Relaxed crystal structures

TlNi3S3 (R-3), relaxed in r2SCAN:
{"group": "R-3", "cell": {"a": 6.225, "c": 23.43}, "sites": [["Tl", "6c", 0, 0, 0.1663], ["Ni", "18f", 0.0007, 0.3324, 0.6989], ["S", "18f", 0.001, 0.332, 0.6028]]}

TlNi3S3 (P63/m), relaxed in r2SCAN:
{"group": "P6_3/m", "cell": {"a": 8.497, "c": 4.155}, "sites": [["Tl", "2d", "2/3", "1/3", 0.25], ["Ni", "6h", 0.2106, 0.1722, 0.25], ["S", "6h", 0.059, 0.3214, 0.25]]}

TlCo3S3 (P63/m), no spin, relaxed in r2SCAN:
{"group": "P6_3/m", "cell": {"a": 8.515, "c": 3.912}, "sites": [["Tl", "2d", "2/3", "1/3", 0.25], ["Co", "6h", 0.199, 0.177, 0.25], ["S", "6h", 0.0435, 0.3226, 0.25]]}

TlCo3S3 (R-3), no spin, relaxed in r2SCAN:
{"group": "R-3", "cell": {"a": 6.236, "c": 23.033}, "sites": [["Tl", "6c", 0, 0, 0.169], ["Co", "18f", 0.003, 0.3303, 0.7013], ["S", "18f", 0.0033, 0.3288, 0.6075]]}

RbMo3S3 (P63/m), relaxed in PBEsol:
{"group": "P6_3/m", "cell": {"a": 8.968, "c": 4.399}, "sites": [["Rb", "2c", "1/3", "2/3", 0.25], ["Mo", "6h", 0.0285, 0.1827, 0.25], ["S", "6h", 0.3413, 0.2863, 0.25]]}

K3TiS3 (C2/m), relaxed in r2SCAN:
{"group": "C2/m", "cell": {"a": 8.437, "b": 12.924, "c": 7.652, "beta": 103.85}, "sites": [["K", "4g", 0, 0.1741, 0], ["K", "4h", 0, 0.2665, 0.5], ["K", "4i", 0.3894, 0, 0.1382], ["Ti", "4i", 0.1557, 0, 0.6374], ["S", "4i", 0.1106, 0, 0.3211], ["S", "8j", 0.2097, 0.3547, 0.2288]]}

Hf3CS3 (P21/m), relaxed in r2SCAN:
{"group": "P2_1/m", "cell": {"a": 7.16, "b": 3.479, "c": 9.934, "beta": 91.18}, "sites": [["Hf", "2e", 0.0991, 0.25, 0.3886], ["Hf", "2e", 0.1245, 0.25, 0.8534], ["Hf", "2e", 0.6676, 0.25, 0.3754], ["C", "2e", 0.1234, 0.25, 0.6253], ["S", "2e", 0.132, 0.25, 0.1265], ["S", "2e", 0.6217, 0.25, 0.6294], ["S", "2e", 0.6257, 0.25, 0.1256]]}

Hf3CS3 (I4132), relaxed in r2SCAN:
{"group": "I4_132", "cell": {"a": 9.9}, "sites": [["Hf", "24g", 0.125, 0.1111, 0.3611], ["C", "8a", 0.125, 0.125, 0.125], ["S", "24h", 0.125, 0.3796, 0.8704]]}
